Relaxed structures: In2Se3-oct on BiITe

In the stack, the two sheets are strained by up to about 3% to share a cell.

The stack (Bi7I7In18Se27Te7), relaxed in r2SCAN+rVV10:
66
Lattice="11.8149 0 0 -5.9074 10.232 0 0 0 28.0647" pbc="T T F"
I 0.845 2.437 7.043
I -4.218 8.28 7.049
I 3.373 9.746 7.047
I 5.061 0.973 7.053
I 8.44 3.897 7.052
I 4.221 5.362 7.054
I 0.002 6.822 7.054
Bi 0.001 0.003 9.08
Bi 7.601 1.454 9.077
Bi 3.368 2.919 9.075
Bi -0.842 4.384 9.082
Bi 6.754 5.852 9.072
Bi 2.528 7.311 9.084
Bi -1.687 8.771 9.087
Te 2.524 0.489 10.744
Te 10.128 1.939 10.743
Te 5.898 3.406 10.704
Te 1.685 4.884 10.738
Te -2.517 6.324 10.734
Te 5.076 7.809 10.729
Te 0.837 9.256 10.747
Se 0.307 0.168 14.247
Se 0.307 6.989 14.248
Se 4.259 0.17 14.256
Se 8.193 0.174 14.252
Se -1.659 3.594 14.259
Se 2.284 3.568 14.264
Se 6.227 3.585 14.296
Se -3.642 7.001 14.268
Se 4.236 6.978 14.271
In 2.278 1.3 15.618
In 6.221 1.3 15.627
In 10.157 1.309 15.613
In 0.312 4.72 15.618
In 4.243 4.716 15.634
In 8.195 4.725 15.634
In -1.658 8.127 15.617
In 2.274 8.131 15.617
In 6.21 8.132 15.623
Se 0.31 2.445 17.321
Se 4.247 2.442 17.328
Se 8.188 2.442 17.326
Se -1.658 5.857 17.326
Se 2.277 5.855 17.325
Se 6.218 5.856 17.329
Se -3.626 9.265 17.323
Se 0.309 9.262 17.323
Se 4.248 9.264 17.323
In 0.31 2.444 19.83
In 4.249 2.444 19.833
In 8.186 2.443 19.832
In -1.661 5.857 19.834
In 2.28 5.853 19.832
In 6.215 5.855 19.832
In -3.627 9.266 19.831
In 0.311 9.265 19.833
In 4.248 9.266 19.832
Se 0.311 0.17 21.122
Se 4.249 0.169 21.123
Se 8.187 0.169 21.124
Se -1.658 3.581 21.122
Se 2.279 3.58 21.123
Se 6.219 3.581 21.124
Se -3.629 6.992 21.123
Se 0.31 6.991 21.122
Se 4.246 6.992 21.124
